Relaxed structures: In0.125Ga0.875N/Al0.3125Ga0.6875N on GaN(0001)

Each layer is strained to the substrate's lattice, and an alloy is one quasirandom cell.

A superlattice of the two layers (Al9Ga35In4N48), relaxed in r2SCAN:
96
Lattice="6.364 0 0 -3.182 5.5114 0 0 0 31.1756" pbc="T T T"
N 4.677 0.874 0.549
N 1.688 0.875 0.609
N 0 3.786 0.631
N 3.182 3.672 0.666
In -0.009 1.825 1.336
Ga 3.191 1.827 1.31
Ga -1.598 4.61 1.299
Ga 1.598 4.619 1.288
N -1.68 4.656 3.247
N 1.684 4.661 3.239
N 3.186 1.836 3.309
N 0 1.741 3.437
Ga 3.182 3.688 3.946
Ga 1.602 0.91 4.006
Ga 4.765 0.91 4.012
In 0.004 3.717 4.044
N 3.181 3.677 5.931
N 1.597 0.907 5.977
N 4.767 0.907 5.98
N 0 3.675 6.154
Ga 3.182 1.844 6.607
Ga 0.001 1.812 6.657
Ga -1.615 4.594 6.659
Ga 1.615 4.593 6.662
N 0 1.829 8.622
N 3.182 1.851 8.56
N -1.611 4.594 8.602
N 1.61 4.594 8.604
Ga 1.612 0.918 9.225
Ga 4.751 0.918 9.225
Ga -0.001 3.692 9.215
Ga 3.182 3.666 9.26
N 1.694 0.877 11.155
N 4.669 0.878 11.155
N 3.182 3.664 11.22
N -0.001 3.787 11.166
Ga -1.597 4.609 11.844
Ga 1.596 4.609 11.841
In 0 1.831 11.887
Ga 3.182 1.831 11.889
N -1.684 4.653 13.795
N 1.684 4.652 13.791
N 3.182 1.834 13.883
N 0.001 1.74 13.988
Ga 3.181 3.688 14.514
Ga 1.597 0.903 14.568
Ga 4.767 0.901 14.564
In 0.002 3.715 14.594
N 1.564 0.882 16.537
N 4.8 0.879 16.529
N 3.18 3.712 16.509
N 0.002 3.67 16.715
Al -0.003 1.811 17.146
Ga 3.185 1.83 17.13
Al -1.602 4.589 17.162
Al 1.602 4.592 17.172
N -0.037 1.796 19.034
N -1.603 4.591 19.036
N 3.216 1.81 19.083
N 1.6 4.632 19.055
Ga 1.582 0.914 19.686
Al 4.78 0.912 19.681
Ga -0.001 3.661 19.654
Ga 3.18 3.67 19.686
N 1.556 0.935 21.633
N 4.809 0.936 21.576
N 0 3.629 21.612
N 3.182 3.67 21.621
Al -0.006 1.834 22.22
Ga 3.189 1.827 22.235
Ga -1.584 4.589 22.237
Ga 1.585 4.596 22.225
N -0.003 1.839 24.113
N 3.183 1.834 24.184
N -1.587 4.592 24.181
N 1.585 4.595 24.17
Ga 1.578 0.924 24.8
Ga 4.784 0.921 24.802
Ga 0.001 3.664 24.81
Ga 3.179 3.678 24.801
N 3.179 3.719 26.749
N 1.549 0.905 26.755
N 4.814 0.902 26.751
N 0.002 3.671 26.775
Ga 3.184 1.843 27.332
Al -1.593 4.593 27.325
Al 1.592 4.596 27.336
Al -0.003 1.84 27.357
N -1.597 4.592 29.205
N 1.596 4.633 29.223
N -0.036 1.823 29.255
N 3.217 1.83 29.267
Ga 1.604 0.914 29.858
Al 4.761 0.913 29.852
Ga 0 3.696 29.864
Ga 3.181 3.681 29.879

A superlattice of the two layers (Al7Ga38In3N48), relaxed in r2SCAN:
96
Lattice="6.364 0 0 -3.182 5.5114 0 0 0 31.1756" pbc="T T T"
N -0.004 1.731 0.585
N 1.681 4.655 0.645
N 3.184 1.839 0.705
N -1.681 4.651 0.652
Ga 1.574 0.925 1.332
Ga 4.788 0.924 1.339
Ga 3.18 3.688 1.337
In 0.002 3.665 1.371
N 1.581 0.929 3.309
N 4.78 0.928 3.313
N 3.18 3.687 3.304
N -0.001 3.68 3.486
Ga 3.18 1.849 3.947
Ga -0.001 1.828 4.02
Ga -1.612 4.61 3.997
Ga 1.61 4.61 4
N 3.181 1.855 5.903
N -1.608 4.604 5.944
N 1.606 4.604 5.946
N -0.001 1.838 5.979
Ga 1.613 0.925 6.575
Ga 4.75 0.925 6.575
Ga -0.001 3.702 6.567
Ga 3.182 3.675 6.599
N 1.693 0.88 8.505
N 4.67 0.881 8.505
N -0.001 3.791 8.518
N 3.182 3.67 8.564
In 0 1.835 9.24
Ga 3.182 1.835 9.235
Ga -1.597 4.613 9.197
Ga 1.597 4.612 9.195
N 1.684 4.652 11.147
N 3.182 1.835 11.226
N -1.682 4.653 11.152
N 0.001 1.739 11.343
Ga 1.601 0.906 11.918
Ga 4.765 0.904 11.914
Ga 3.182 3.685 11.864
In 0.003 3.714 11.954
N 1.601 0.9 13.888
N 4.765 0.897 13.878
N 3.181 3.666 13.857
N 0.004 3.666 14.065
Ga 3.186 1.827 14.532
Ga -0.002 1.799 14.556
Ga -1.61 4.588 14.571
Ga 1.612 4.592 14.58
N -0.035 1.793 16.511
N 3.219 1.805 16.5
N -1.601 4.587 16.512
N 1.601 4.628 16.532
Ga 1.591 0.914 17.138
Al 4.775 0.912 17.135
Ga 0.001 3.657 17.115
Ga 3.181 3.657 17.138
N 4.807 0.933 19.032
N 1.56 0.932 19.09
N 0 3.625 19.073
N 3.183 3.662 19.076
Al -0.005 1.828 19.679
Ga 3.189 1.824 19.7
Ga -1.585 4.584 19.695
Ga 1.587 4.591 19.682
N -0.003 1.833 21.574
N 3.184 1.83 21.649
N -1.588 4.586 21.642
N 1.587 4.588 21.63
Ga 1.579 0.917 22.262
Ga 4.784 0.914 22.264
Ga 0.002 3.659 22.27
Ga 3.179 3.673 22.272
N 1.551 0.898 24.218
N 4.813 0.895 24.212
N 0.002 3.667 24.237
N 3.179 3.712 24.227
Al -0.003 1.835 24.811
Ga 3.185 1.83 24.805
Al -1.588 4.59 24.799
Al 1.588 4.593 24.809
N -0.037 1.818 26.698
N 3.217 1.813 26.747
N -1.586 4.593 26.684
N 1.586 4.634 26.703
Ga 1.586 0.92 27.338
Al 4.778 0.918 27.335
Ga 0 3.67 27.346
Ga 3.181 3.676 27.328
N 4.804 0.945 29.229
N 1.562 0.945 29.285
N 0 3.636 29.311
N 3.182 3.671 29.267
Al -0.006 1.819 29.883
Ga 3.19 1.834 29.909
Ga -1.603 4.606 29.896
Ga 1.604 4.613 29.887
